Relaxed structures from a DFT study of In on N's site in free-standing monolayer h-BN

They can include metastable forms and reference structures, such as a clean host or a free molecule. Learned potentials proposed many of the starting structures, and made any amorphous part.

A slab (B81InN80, charge +1, net moment 1 μB), relaxed in HSE06:
162
Lattice="22.4557 0 0 -11.2278 19.4472 0 0 0 16" pbc="T T F"
B -0.002 0.031 0.028
B 2.496 0.006 0.035
B 4.984 0.011 0.039
B 12.477 0.009 0.021
B 14.972 0.01 0.012
B 17.467 0.01 0.015
B 19.955 0.006 0.021
N 2.445 1.444 0.036
N 12.477 1.45 0.023
N 20.007 1.444 0.024
N 4.966 1.45 0.04
N 14.979 1.45 0.013
N 17.486 1.45 0.016
B -1.229 2.157 0.027
B 1.225 2.157 0.031
B 3.725 2.171 0.037
B 6.226 2.171 0.042
B 8.727 2.171 0.045
B 11.228 2.17 0.033
B 13.725 2.17 0.016
B 16.225 2.17 0.014
B 18.726 2.171 0.02
N -1.222 3.57 0.027
N 1.218 3.57 0.03
N 3.726 3.601 0.032
N 6.227 3.607 0.033
N 8.727 3.609 0.031
N 11.226 3.609 0.022
N 13.725 3.609 0.013
N 16.225 3.607 0.013
N 18.726 3.601 0.02
B -2.492 4.316 0.023
B -0.002 4.334 0.028
B 2.488 4.316 0.029
B 4.985 4.329 0.028
B 7.481 4.33 0.026
B 9.978 4.33 0.021
B 12.475 4.33 0.013
B 14.971 4.33 0.011
B 17.466 4.328 0.016
N -2.487 5.75 0.023
N -0.002 5.756 0.026
N 2.484 5.75 0.024
N 4.982 5.763 0.021
N 7.48 5.768 0.016
N 9.977 5.769 0.011
N 12.475 5.769 0.007
N 14.972 5.768 0.008
N 17.47 5.763 0.015
B -3.741 6.483 0.019
B -1.25 6.487 0.023
B 1.246 6.487 0.023
B 3.737 6.483 0.02
B 6.235 6.489 0.015
B 8.731 6.49 0.009
B 11.226 6.49 0.006
B 13.722 6.49 0.006
B 16.217 6.489 0.011
N -3.741 7.921 0.019
N -1.249 7.921 0.022
N 1.245 7.921 0.02
N 3.737 7.921 0.014
N 6.234 7.927 0.008
N 8.73 7.93 0.003
N 11.226 7.931 0.001
N 13.722 7.93 0.004
N 16.218 7.927 0.011
B -4.991 8.647 0.016
B -2.497 8.647 0.021
B -0.002 8.647 0.02
B 2.494 8.648 0.015
B 4.987 8.648 0.009
B 7.483 8.65 0.004
B 9.979 8.651 0.001
B 12.474 8.651 0.002
B 14.969 8.65 0.008
N -4.992 10.088 0.018
N -2.497 10.086 0.022
N -0.002 10.085 0.019
N 2.493 10.086 0.012
N 4.988 10.088 0.005
N 7.484 10.091 0.001
N 9.979 10.093 0
N 12.474 10.093 0.004
N 14.969 10.091 0.011
B -6.24 10.811 0.017
B -3.745 10.81 0.022
B -1.25 10.809 0.021
B 1.246 10.809 0.015
B 3.742 10.81 0.008
B 6.237 10.811 0.003
B 8.732 10.812 0.001
B 11.226 10.812 0.003
B 13.721 10.812 0.009
N -1.25 12.25 0.023
N 1.246 12.25 0.014
N -6.242 12.254 0.023
N -3.746 12.251 0.028
N 3.743 12.251 0.006
N 6.239 12.254 0.003
N 8.733 12.256 0.003
N 11.226 12.256 0.007
N 13.719 12.256 0.015
B -7.49 12.975 0.022
B -4.994 12.972 0.03
B -2.498 12.971 0.03
B -0.001 12.971 0.02
B 2.495 12.972 0.01
B 4.99 12.973 0.004
B 7.486 12.975 0.004
B 9.979 12.974 0.007
B 12.473 12.974 0.014
N -7.493 14.421 0.03
N -4.996 14.415 0.039
N -2.499 14.414 0.039
N -0.002 14.413 0.022
N 2.496 14.414 0.01
N 4.993 14.416 0.006
N 7.49 14.421 0.007
N 9.981 14.422 0.012
N 12.471 14.422 0.02
B -8.74 15.14 0.027
B -6.243 15.134 0.038
B -3.747 15.132 0.046
B -1.249 15.132 0.034
B 1.247 15.133 0.017
B 3.743 15.134 0.008
B 6.239 15.135 0.007
B 8.736 15.14 0.011
B 11.226 15.136 0.018
N -8.747 16.592 0.032
N -6.248 16.579 0.044
N -1.251 16.575 0.044
N 1.248 16.576 0.018
N 3.746 16.577 0.009
N 6.244 16.579 0.01
N 8.743 16.592 0.015
N 11.226 16.591 0.023
B -9.992 17.306 0.029
B -7.491 17.296 0.037
B 0 17.295 0.03
B 2.496 17.296 0.013
B 4.992 17.296 0.01
B 7.487 17.295 0.014
B 9.988 17.305 0.02
N -7.499 18.742 0.035
N -5.003 18.739 0.046
N 0 18.736 0.027
N 2.498 18.737 0.013
N 4.998 18.739 0.012
N 7.496 18.742 0.017
N -10.003 18.778 0.032
N 9.999 18.778 0.023
B 7.475 0.011 0.073
B 9.983 0.01 0.06
N 9.976 1.45 0.055
N 7.473 1.451 0.054
N -3.749 16.577 0.062
B -4.997 17.296 0.053
B -2.498 17.291 0.063
N -2.501 18.737 0.1
In -2.535 18.947 3.414

A slab (B81InN80, charge -1, net moment 1 μB), relaxed in HSE06:
162
Lattice="22.4557 0 0 -11.2278 19.4472 0 0 0 16" pbc="T T F"
N 4.96 18.71 6.549
N 7.433 18.697 6.547
N 12.474 1.438 6.611
N 14.968 1.431 6.589
N 17.462 1.419 6.592
N 19.955 1.385 6.649
B 16.228 2.144 6.608
B 11.232 2.161 6.637
B 13.728 2.155 6.609
N 11.241 3.604 6.644
N 13.737 3.598 6.629
N 16.24 3.585 6.647
B 12.492 4.321 6.641
B 14.996 4.31 6.65
N 3.733 12.235 6.647
N 6.235 12.245 6.633
N 8.737 12.259 6.646
B 2.483 12.952 6.645
B 4.981 12.957 6.625
B 7.483 12.972 6.628
N 2.477 14.393 6.617
N 4.973 14.393 6.595
N 7.475 14.407 6.605
B 1.23 15.116 6.624
B 3.725 15.114 6.592
B 6.221 15.116 6.584
B 8.723 15.143 6.621
N 6.209 16.548 6.556
N 1.228 16.557 6.607
N 3.718 16.552 6.57
N 8.712 16.574 6.601
B -0.017 17.282 6.629
B 2.476 17.277 6.584
B 4.967 17.273 6.555
B 7.456 17.271 6.565
N -0.013 18.723 6.625
N 2.476 18.718 6.58
B 1.236 19.443 6.604
B 3.726 19.437 6.571
B 6.21 19.429 6.559
B 8.674 19.413 6.601
B 7.473 0.009 6.741
B 9.97 0.001 6.657
N 7.491 1.449 6.749
N 9.982 1.443 6.66
B 18.737 2.118 6.651
B 8.737 2.166 6.703
N 8.748 3.609 6.702
N 18.753 3.557 6.707
B 9.995 4.327 6.67
B 17.509 4.286 6.693
N 17.496 5.732 6.723
N 7.505 5.773 6.734
N 9.998 5.77 6.668
N 12.494 5.764 6.653
N 14.993 5.754 6.673
B 8.749 6.492 6.69
B 11.246 6.489 6.66
B 13.746 6.48 6.669
B 16.249 6.462 6.705
N 6.252 7.932 6.716
N 8.748 7.934 6.674
N 11.244 7.932 6.663
N 13.74 7.925 6.682
N 16.237 7.909 6.717
B -4.966 8.619 6.737
B 4.997 8.644 6.722
B 14.99 8.641 6.704
B 7.497 8.653 6.682
B 9.995 8.656 6.665
B 12.492 8.653 6.676
N -4.984 10.071 6.734
N -2.493 10.061 6.741
N -0.002 10.063 6.736
N 2.493 10.072 6.715
N 4.993 10.084 6.683
N 7.494 10.093 6.66
N 9.992 10.098 6.662
N 12.486 10.097 6.685
N 14.978 10.088 6.713
B -6.231 10.808 6.727
B -3.739 10.792 6.733
B -1.25 10.786 6.726
B 1.242 10.788 6.709
B 3.738 10.795 6.681
B 6.24 10.807 6.658
B 8.741 10.819 6.656
B 11.238 10.825 6.676
B 13.731 10.821 6.706
N -3.751 12.239 6.722
N -1.258 12.232 6.699
N 1.236 12.231 6.674
N -6.245 12.256 6.732
N 11.232 12.267 6.682
N 13.721 12.267 6.719
B -7.494 12.997 6.735
B -4.999 12.974 6.729
B -2.505 12.959 6.704
B -0.012 12.953 6.675
B 9.983 12.992 6.662
B 12.474 13.002 6.71
N -5.008 14.418 6.731
N -2.511 14.403 6.692
N -0.017 14.396 6.651
N 9.978 14.432 6.659
N 12.464 14.446 6.727
B -3.76 15.133 6.713
B -1.264 15.121 6.666
B 11.219 15.181 6.7
N -3.761 16.574 6.716
N -1.265 16.563 6.656
N 11.21 16.622 6.712
B -2.512 17.289 6.688
B 9.955 17.328 6.656
N -2.507 18.73 6.69
N 9.929 18.75 6.65
B 22.287 0.243 6.766
B 21.334 1.893 6.766
B 6.246 2.173 6.827
N 6.261 3.615 6.834
B -2.405 4.203 6.791
B 7.501 4.331 6.755
N -2.448 5.68 6.802
N 5.014 5.775 6.841
B -3.696 6.423 6.762
B -1.217 6.425 6.825
B 3.757 6.483 6.841
B 6.254 6.492 6.762
N -3.719 7.882 6.757
N -1.234 7.883 6.786
N 1.254 7.902 6.806
N 3.753 7.924 6.769
B -2.479 8.609 6.762
B 0.005 8.615 6.777
B 2.497 8.628 6.764
N -7.509 14.445 6.753
B -8.76 15.195 6.76
B -6.259 15.156 6.752
N -8.78 16.648 6.797
N -6.265 16.597 6.771
B -7.519 17.341 6.815
B -5.012 17.305 6.758
B -10.038 17.423 6.79
N -5.005 18.743 6.784
B 4.97 0.025 6.865
N 5.004 1.461 6.899
N -1.148 3.439 6.862
B 5.014 4.335 6.918
N 0.025 5.709 6.9
N 2.52 5.763 6.913
B 1.259 6.452 6.881
N -7.518 18.775 6.888
N -10.07 18.894 6.859
B 2.453 0.078 7.022
B 0.047 4.245 7.029
B 3.764 2.184 7.074
N 3.786 3.626 7.073
B 2.526 4.327 7.08
N 2.537 1.485 7.281
N 1.307 3.614 7.287
B 1.385 2.238 7.781
In -0.101 1.366 9.453

A slab (B81InN80, charge -2), relaxed in HSE06:
162
Lattice="22.4557 0 0 -11.2278 19.4472 0 0 0 16" pbc="T T F"
B 9.969 0.003 6.644
B 12.487 0.003 6.648
N 7.44 1.442 6.647
N 9.967 1.442 6.638
N 12.489 1.442 6.641
B 8.702 2.153 6.638
B 11.228 2.154 6.636
B 13.754 2.153 6.642
N -1.203 3.629 6.621
N 1.204 3.63 6.624
N 3.688 3.59 6.626
N 6.198 3.591 6.631
N 8.713 3.593 6.63
N 11.228 3.593 6.63
N 13.743 3.593 6.631
N 16.258 3.591 6.633
N 18.769 3.589 6.626
B -2.45 4.323 6.612
B 2.451 4.323 6.615
B 4.942 4.304 6.62
B 7.455 4.306 6.628
B 9.97 4.307 6.63
B 12.486 4.307 6.63
B 15.001 4.306 6.627
B 17.514 4.304 6.618
B 0 4.387 6.596
N 7.468 5.749 6.623
N 9.974 5.748 6.632
N 12.482 5.748 6.63
N 14.988 5.749 6.617
N -2.478 5.775 6.577
N 0 5.818 6.558
N 2.479 5.775 6.583
N 4.967 5.752 6.606
N 17.489 5.752 6.599
B -3.725 6.484 6.583
B -1.246 6.515 6.562
B 1.246 6.515 6.566
B 3.725 6.484 6.592
B 6.218 6.469 6.617
B 8.721 6.466 6.633
B 11.228 6.465 6.638
B 13.735 6.466 6.627
B 16.238 6.469 6.608
N -3.736 7.93 6.576
N 3.736 7.93 6.589
N 6.228 7.914 6.622
N 8.726 7.908 6.646
N 13.729 7.908 6.637
N 16.228 7.914 6.607
N -1.248 7.955 6.554
N 1.248 7.955 6.56
B -4.984 8.643 6.596
B 4.984 8.643 6.613
B 7.478 8.631 6.645
B 14.978 8.631 6.631
B -2.495 8.663 6.569
B 0 8.67 6.561
B 2.495 8.663 6.58
N -4.989 10.086 6.608
N -2.497 10.104 6.578
N 0 10.11 6.571
N 2.497 10.104 6.592
N 4.989 10.086 6.629
N 14.974 10.073 6.648
B -6.237 10.802 6.639
B -3.745 10.817 6.601
B -1.249 10.825 6.582
B 1.249 10.825 6.59
B 3.745 10.816 6.621
N -3.746 12.257 6.619
N -1.249 12.265 6.602
N 1.249 12.265 6.61
N 3.746 12.257 6.641
B -2.5 12.981 6.619
B 0 12.984 6.614
B 2.5 12.981 6.635
N -2.501 14.421 6.635
N 0 14.424 6.63
B -1.252 15.142 6.636
B 1.252 15.142 6.644
N -1.253 16.581 6.644
B 0 17.298 6.647
N -2.515 18.737 6.649
N 0 18.737 6.646
B 4.928 0.002 6.707
B 7.449 0.003 6.656
B 15.007 0.003 6.668
B 17.528 0.002 6.72
N 2.31 1.436 6.734
N 4.898 1.441 6.678
N 15.016 1.441 6.655
N 17.558 1.441 6.687
N 20.147 1.436 6.74
B 3.603 2.143 6.678
B 18.853 2.143 6.683
B -0.97 2.18 6.662
B 0.972 2.18 6.661
B 6.167 2.151 6.651
B 16.289 2.15 6.657
N 11.228 7.906 6.652
B 9.977 8.626 6.663
B 12.479 8.626 6.658
N 7.482 10.073 6.667
N 9.979 10.067 6.693
N 12.477 10.067 6.685
B 6.237 10.802 6.661
B 8.731 10.791 6.699
B 11.228 10.787 6.713
B 13.725 10.791 6.685
N -6.239 12.243 6.662
N 6.239 12.243 6.687
N 8.732 12.23 6.736
N 13.724 12.23 6.72
B -4.996 12.973 6.65
B 4.996 12.973 6.675
B 7.488 12.959 6.729
B 14.967 12.96 6.707
N -7.49 14.398 6.738
N -4.999 14.414 6.669
N 2.501 14.421 6.651
N 4.999 14.414 6.694
B -6.251 15.132 6.713
B -3.754 15.139 6.656
B 3.754 15.139 6.677
B 6.251 15.132 6.737
N -6.259 16.573 6.729
N -3.759 16.579 6.663
N 1.254 16.581 6.652
N 3.759 16.579 6.682
B -5.016 17.296 6.69
B -2.509 17.297 6.651
B 2.51 17.297 6.664
B 5.016 17.296 6.709
N -5.031 18.736 6.677
N 2.515 18.737 6.659
N 5.031 18.736 6.693
N 11.228 12.225 6.761
B 9.981 12.948 6.781
B 12.475 12.949 6.773
N 7.49 14.398 6.76
N 9.981 14.383 6.845
N 12.475 14.383 6.836
B 8.74 15.115 6.827
B 13.716 15.116 6.811
N 6.259 16.572 6.751
B -7.516 17.293 6.798
B 7.516 17.293 6.815
N -7.543 18.734 6.787
N 7.543 18.734 6.801
B 2.41 -0.001 6.913
B 20.047 -0.001 6.922
B 11.228 15.103 6.91
N 8.745 16.55 6.871
N -8.745 16.55 6.857
N 11.228 16.527 7.038
B 9.991 17.265 7.027
B 12.466 17.266 7.02
N -9.997 18.686 7.195
N 9.999 18.686 7.2
B 11.229 19.317 7.679
In -0.008 1.522 9.446

A slab (B81InN80, charge +2), relaxed in r2SCAN+rVV10:
162
Lattice="22.4948 0 0 -11.2474 19.4811 0 0 0 16" pbc="T T F"
B -0.002 0.01 6.64
B 19.988 -0.001 6.638
N 20.035 1.441 6.643
B -1.252 2.167 6.638
N -1.229 3.575 6.629
N 1.22 3.57 6.65
N 18.755 3.602 6.642
B -0.005 4.338 6.63
B 19.992 4.323 6.628
N -2.495 5.756 6.619
N -0.004 5.759 6.621
N 2.487 5.754 6.647
N 17.498 5.768 6.638
B -1.255 6.493 6.614
B 1.246 6.493 6.626
B 16.246 6.496 6.646
B 18.744 6.49 6.623
N -3.749 7.929 6.618
N -1.252 7.928 6.612
N 1.246 7.927 6.619
N 3.742 7.928 6.638
N 16.246 7.934 6.632
B -2.503 8.655 6.616
B -0.004 8.655 6.616
B 2.496 8.656 6.626
B 4.994 8.657 6.641
B 12.496 8.66 6.649
B 14.995 8.659 6.636
B 17.494 8.656 6.623
N -5.001 10.098 6.626
N -2.502 10.096 6.626
N -0.003 10.095 6.625
N 2.496 10.096 6.625
N 4.995 10.098 6.629
N 7.496 10.1 6.633
N 9.995 10.102 6.634
N 12.495 10.102 6.631
N 14.994 10.101 6.627
B -3.753 10.818 6.634
B -1.253 10.818 6.634
B 1.247 10.819 6.631
B 3.747 10.821 6.628
B 6.246 10.823 6.627
B 8.746 10.823 6.627
B 11.245 10.823 6.626
B 13.744 10.823 6.626
B 16.243 10.821 6.629
N -6.253 12.267 6.64
N 1.247 12.263 6.648
N 3.748 12.265 6.634
N 6.248 12.267 6.623
N 8.747 12.269 6.617
N 11.245 12.269 6.617
N 13.743 12.269 6.625
B 2.498 12.984 6.649
B 4.998 12.987 6.631
B 7.498 12.989 6.618
B 9.996 12.987 6.614
B 12.494 12.987 6.62
B 14.992 12.986 6.637
N 5 14.433 6.641
N 7.501 14.438 6.62
N 9.998 14.438 6.612
N 12.493 14.438 6.623
B 6.249 15.152 6.634
B 8.75 15.156 6.617
B 11.245 15.151 6.618
B 13.739 15.154 6.642
N 6.254 16.601 6.644
N 8.757 16.612 6.622
N 11.246 16.61 6.624
B 7.499 17.317 6.636
B 10.003 17.323 6.624
B 12.485 17.322 6.642
N 7.508 18.768 6.645
N 10.015 18.802 6.63
B 2.497 -0.001 6.686
B 15.002 0.004 6.713
B 17.497 0.005 6.665
N 2.451 1.441 6.695
N 15.004 1.447 6.72
N 17.512 1.447 6.669
B 1.229 2.158 6.662
B 3.726 2.173 6.726
B 13.757 2.172 6.749
B 16.254 2.17 6.689
B 18.752 2.172 6.651
N 3.732 3.601 6.709
N 13.749 3.609 6.735
N 16.252 3.608 6.679
B 2.489 4.321 6.666
B 4.987 4.335 6.722
B 12.504 4.337 6.743
B 15 4.335 6.694
B 17.495 4.333 6.652
N 4.989 5.766 6.689
N 7.491 5.77 6.72
N 9.995 5.772 6.728
N 12.497 5.773 6.709
N 14.998 5.772 6.672
B 3.74 6.491 6.656
B 6.242 6.498 6.688
B 8.745 6.499 6.704
B 11.249 6.499 6.701
B 13.748 6.498 6.676
N 6.243 7.933 6.66
N 8.744 7.935 6.671
N 11.245 7.936 6.669
N 13.746 7.937 6.652
B 7.495 8.66 6.653
B 9.996 8.66 6.657
N -3.753 12.264 6.655
N -1.253 12.262 6.658
B -5.003 12.982 6.66
B -2.503 12.98 6.674
B -0.002 12.981 6.667
N -7.506 14.437 6.652
N -5.005 14.432 6.69
N -2.504 14.429 6.715
N -0.003 14.429 6.701
N 2.498 14.431 6.67
B -6.255 15.147 6.683
B -3.755 15.141 6.725
B -1.252 15.14 6.73
B 1.25 15.146 6.699
B 3.75 15.151 6.663
N -8.76 16.612 6.655
N -6.258 16.6 6.712
N 1.248 16.596 6.73
N 3.751 16.599 6.682
B -7.507 17.314 6.691
B 2.503 17.315 6.715
B 5.001 17.318 6.669
N -10.017 18.8 6.653
N -7.512 18.767 6.713
N 2.502 18.763 6.738
N 5.005 18.765 6.683
B 4.983 0.004 6.756
B 12.508 0.003 6.772
N 4.975 1.446 6.777
N 12.499 1.446 6.796
B 6.221 2.177 6.808
B 8.74 2.185 6.814
B 11.265 2.178 6.823
N 6.236 3.607 6.774
N 8.741 3.61 6.788
N 11.246 3.609 6.791
B 7.488 4.34 6.758
B 10 4.341 6.767
N -3.756 16.596 6.775
N -1.254 16.595 6.781
B -5.009 17.308 6.754
B -2.504 17.296 6.809
B 0.003 17.306 6.764
N -5.011 18.763 6.782
N -0.001 18.761 6.791
B -3.77 19.476 6.813
B -1.237 19.472 6.808
N 7.487 1.445 6.877
N 9.991 1.444 6.89
N -2.506 18.764 6.881
In 8.876 0.701 9.388

A slab (B81InN80, charge +2), relaxed in rev-vdW-DF2:
162
Lattice="22.5838 0 0 -11.2919 19.5581 0 0 0 16" pbc="T T F"
B -0.003 0.011 6.621
B 17.566 0.005 6.636
B 20.067 -0.001 6.615
N 20.116 1.447 6.624
N 17.582 1.453 6.643
B -1.253 2.174 6.622
B 1.231 2.166 6.645
B 18.828 2.18 6.631
N -1.234 3.588 6.616
N 1.224 3.584 6.635
N 18.829 3.616 6.626
B 2.498 4.338 6.649
B 17.564 4.349 6.635
B 20.072 4.34 6.615
B -0.006 4.355 6.617
N -2.505 5.779 6.609
N -0.004 5.782 6.609
N 2.496 5.777 6.631
N 17.567 5.791 6.625
B -1.261 6.518 6.604
B 1.25 6.519 6.612
B 3.755 6.516 6.636
B 16.31 6.521 6.631
B 18.818 6.516 6.612
N -3.764 7.96 6.609
N -1.258 7.959 6.603
N 1.25 7.958 6.605
N 3.757 7.959 6.617
N 6.268 7.964 6.633
N 8.779 7.966 6.642
N 11.289 7.968 6.643
N 13.8 7.968 6.633
N 16.31 7.966 6.62
B -2.514 8.689 6.607
B -0.004 8.689 6.603
B 2.505 8.69 6.606
B 5.013 8.691 6.616
B 7.524 8.694 6.625
B 10.035 8.694 6.629
B 12.545 8.694 6.627
B 15.054 8.693 6.62
B 17.563 8.69 6.613
N -5.021 10.138 6.615
N -2.513 10.136 6.615
N -0.003 10.135 6.609
N 2.506 10.136 6.603
N 5.015 10.138 6.602
N 7.525 10.14 6.604
N 10.034 10.141 6.607
N 12.544 10.142 6.61
N 15.053 10.141 6.613
B -3.768 10.861 6.622
B -1.258 10.861 6.619
B 1.252 10.862 6.61
B 3.761 10.864 6.601
B 6.271 10.865 6.597
B 8.78 10.866 6.597
B 11.289 10.866 6.601
B 13.798 10.865 6.608
B 16.307 10.864 6.616
N -6.278 12.316 6.626
N -3.768 12.312 6.641
N -1.258 12.311 6.639
N 1.252 12.311 6.623
N 3.762 12.313 6.603
N 6.272 12.316 6.59
N 8.781 12.317 6.586
N 11.289 12.317 6.592
N 13.797 12.317 6.606
B -5.024 13.034 6.644
B -0.003 13.032 6.643
B 2.508 13.036 6.619
B 5.017 13.038 6.598
B 7.527 13.04 6.585
B 10.035 13.039 6.585
B 12.543 13.038 6.598
B 15.051 13.038 6.62
N -7.536 14.494 6.634
N 2.508 14.488 6.637
N 5.019 14.491 6.605
N 7.531 14.495 6.586
N 10.037 14.495 6.584
N 12.542 14.495 6.601
B 3.764 15.211 6.628
B 6.274 15.213 6.598
B 8.784 15.216 6.586
B 11.289 15.211 6.593
B 13.793 15.214 6.622
N -8.795 16.677 6.636
N 3.765 16.665 6.645
N 6.278 16.667 6.61
N 8.792 16.678 6.593
N 11.29 16.676 6.6
B 5.021 17.387 6.633
B 7.529 17.386 6.605
B 10.043 17.392 6.598
B 12.534 17.391 6.621
N 5.024 18.84 6.649
N 7.538 18.843 6.617
N -10.058 18.874 6.633
N 10.055 18.876 6.608
B 2.506 0 6.666
B 5.003 0.004 6.731
B 12.556 0.003 6.736
B 15.061 0.004 6.679
N 2.459 1.447 6.675
N 4.994 1.453 6.749
N 15.063 1.453 6.688
B 3.739 2.181 6.703
B 13.811 2.18 6.716
B 16.318 2.178 6.662
N 3.745 3.615 6.687
N 6.26 3.621 6.746
N 13.803 3.624 6.706
N 16.316 3.622 6.657
B 5.006 4.352 6.698
B 7.517 4.356 6.73
B 10.039 4.357 6.736
B 12.553 4.354 6.714
B 15.059 4.351 6.671
N 5.009 5.789 6.665
N 7.521 5.793 6.692
N 10.034 5.794 6.698
N 12.546 5.795 6.683
N 15.057 5.795 6.653
B 6.266 6.523 6.662
B 8.779 6.524 6.676
B 11.293 6.524 6.674
B 13.802 6.523 6.655
B -2.513 13.031 6.656
N -5.025 14.489 6.671
N -2.514 14.486 6.691
N -0.003 14.486 6.672
B -6.28 15.208 6.664
B -3.77 15.202 6.702
B -1.257 15.201 6.702
B 1.254 15.206 6.667
N -6.283 16.666 6.69
N -3.772 16.662 6.748
N -1.26 16.661 6.748
N 1.253 16.662 6.695
B -7.537 17.384 6.67
B -5.029 17.378 6.729
B 0.002 17.376 6.73
B 2.512 17.385 6.678
N -7.543 18.842 6.691
N 2.511 18.838 6.701
N 7.516 1.451 6.844
N 12.548 1.452 6.759
B 6.246 2.185 6.778
B 8.774 2.192 6.784
B 11.308 2.186 6.786
N 8.776 3.624 6.759
N 11.291 3.623 6.758
B -2.514 17.366 6.778
N -5.032 18.838 6.757
N -2.516 18.838 6.847
N -0.001 18.835 6.757
B -3.785 19.554 6.786
B -1.244 19.55 6.777
N 10.031 1.45 6.852
In 8.93 0.699 9.416

A slab (B81InN80, charge +1, net moment 1 μB), relaxed in r2SCAN+rVV10:
162
Lattice="22.4948 0 0 -11.2474 19.4811 0 0 0 16" pbc="T T F"
B 9.995 0.002 6.708
B 12.492 0 6.67
B 22.418 0.072 6.728
N 10 1.446 6.707
N 12.498 1.443 6.667
N 14.998 1.441 6.657
N 17.498 1.435 6.679
N 20.003 1.417 6.722
B 21.269 2.062 6.727
B 8.755 2.17 6.736
B 11.25 2.167 6.683
B 13.746 2.165 6.659
B 16.243 2.161 6.667
B 18.74 2.154 6.703
N 8.757 3.613 6.73
N 11.254 3.61 6.678
N 13.754 3.607 6.658
N 16.257 3.602 6.671
N 18.766 3.585 6.711
B -2.472 4.281 6.745
B 10.007 4.335 6.697
B 12.504 4.332 6.663
B 15.002 4.328 6.662
B 17.505 4.32 6.69
N -2.475 5.726 6.747
N 7.509 5.779 6.744
N 10.007 5.777 6.687
N 12.506 5.774 6.66
N 15.007 5.769 6.664
N 17.511 5.757 6.694
B -3.733 6.47 6.717
B 8.76 6.501 6.704
B 11.257 6.498 6.667
B 13.755 6.495 6.659
B 16.255 6.488 6.679
N -3.738 7.914 6.716
N -1.243 7.914 6.749
N 6.257 7.942 6.728
N 8.757 7.943 6.686
N 11.256 7.942 6.66
N 13.755 7.938 6.66
N 16.255 7.93 6.683
B -4.99 8.649 6.7
B -2.494 8.645 6.728
B 5.007 8.662 6.732
B 7.508 8.664 6.695
B 10.006 8.664 6.666
B 12.505 8.663 6.659
B 15.004 8.659 6.672
N -4.996 10.094 6.704
N -2.498 10.088 6.724
N -0.001 10.089 6.735
N 2.5 10.095 6.728
N 5.002 10.102 6.703
N 7.504 10.106 6.676
N 10.004 10.108 6.659
N 12.503 10.108 6.661
N 15 10.103 6.679
B -6.246 10.824 6.695
B -3.749 10.818 6.715
B -1.251 10.815 6.725
B 1.248 10.817 6.722
B 3.75 10.82 6.704
B 6.252 10.824 6.68
B 8.754 10.827 6.662
B 11.253 10.829 6.66
B 13.751 10.829 6.673
N -6.253 12.272 6.705
N -3.754 12.263 6.718
N -1.254 12.259 6.717
N 1.246 12.259 6.704
N 3.747 12.262 6.683
N 6.25 12.267 6.664
N 8.751 12.272 6.658
N 11.25 12.276 6.665
N 13.746 12.277 6.684
B -7.503 13 6.702
B -5.003 12.991 6.716
B -2.504 12.985 6.718
B -0.005 12.982 6.706
B 2.495 12.982 6.686
B 4.996 12.983 6.667
B 7.498 12.987 6.658
B 10 12.993 6.663
B 12.497 12.998 6.68
N -5.01 14.438 6.727
N -2.508 14.43 6.719
N -0.007 14.427 6.698
N 2.494 14.426 6.673
N 4.994 14.426 6.656
N 7.497 14.433 6.656
N 9.998 14.443 6.672
N -7.512 14.452 6.719
N 12.491 14.451 6.697
B 1.243 15.148 6.681
B 3.742 15.146 6.66
B 6.241 15.144 6.654
B -8.761 15.178 6.72
B -6.258 15.163 6.731
B -3.756 15.155 6.728
B -1.257 15.15 6.708
B 8.743 15.151 6.667
B 11.244 15.164 6.692
N -3.76 16.601 6.739
N -1.258 16.595 6.707
N 1.243 16.592 6.675
N 3.742 16.591 6.654
N 6.24 16.589 6.654
N 8.742 16.601 6.679
N 11.239 16.624 6.712
B -2.506 17.319 6.726
B -0.007 17.315 6.689
B 2.491 17.313 6.661
B 4.987 17.31 6.652
B 7.482 17.303 6.667
B 9.986 17.317 6.704
B -10.026 17.364 6.747
N 7.48 18.749 6.675
N -2.505 18.763 6.732
N -0.005 18.76 6.687
N 2.494 18.757 6.658
N 4.99 18.755 6.655
N 9.979 18.78 6.723
B 3.738 19.479 6.655
B 6.228 19.474 6.667
B 8.707 19.458 6.698
B 4.999 0.012 6.831
B 7.498 0.006 6.764
N 7.502 1.449 6.771
B 6.263 2.175 6.817
N -1.192 3.511 6.793
N 6.261 3.615 6.818
B 7.513 4.338 6.763
N 0.011 5.743 6.826
N 5.012 5.779 6.817
B -1.239 6.474 6.767
B 1.26 6.488 6.828
B 3.765 6.501 6.814
B 6.263 6.502 6.762
N 1.254 7.924 6.782
N 3.756 7.937 6.767
B 0.003 8.648 6.755
B 2.504 8.655 6.76
N -8.776 16.64 6.75
N -6.265 16.612 6.753
B -7.51 17.336 6.771
B -5.006 17.324 6.759
N -7.518 18.783 6.83
N -5.008 18.769 6.787
N -10.053 18.858 6.795
B 2.496 0.029 6.899
N 5.006 1.454 6.864
B 0.023 4.312 6.897
B 5.022 4.343 6.862
N 2.512 5.773 6.861
B 3.78 2.184 6.957
N 3.768 3.619 6.955
B 2.531 4.346 6.956
N 2.516 1.457 7.075
N 1.27 3.615 7.074
B 1.355 2.226 7.334
In -0.029 1.429 9.348
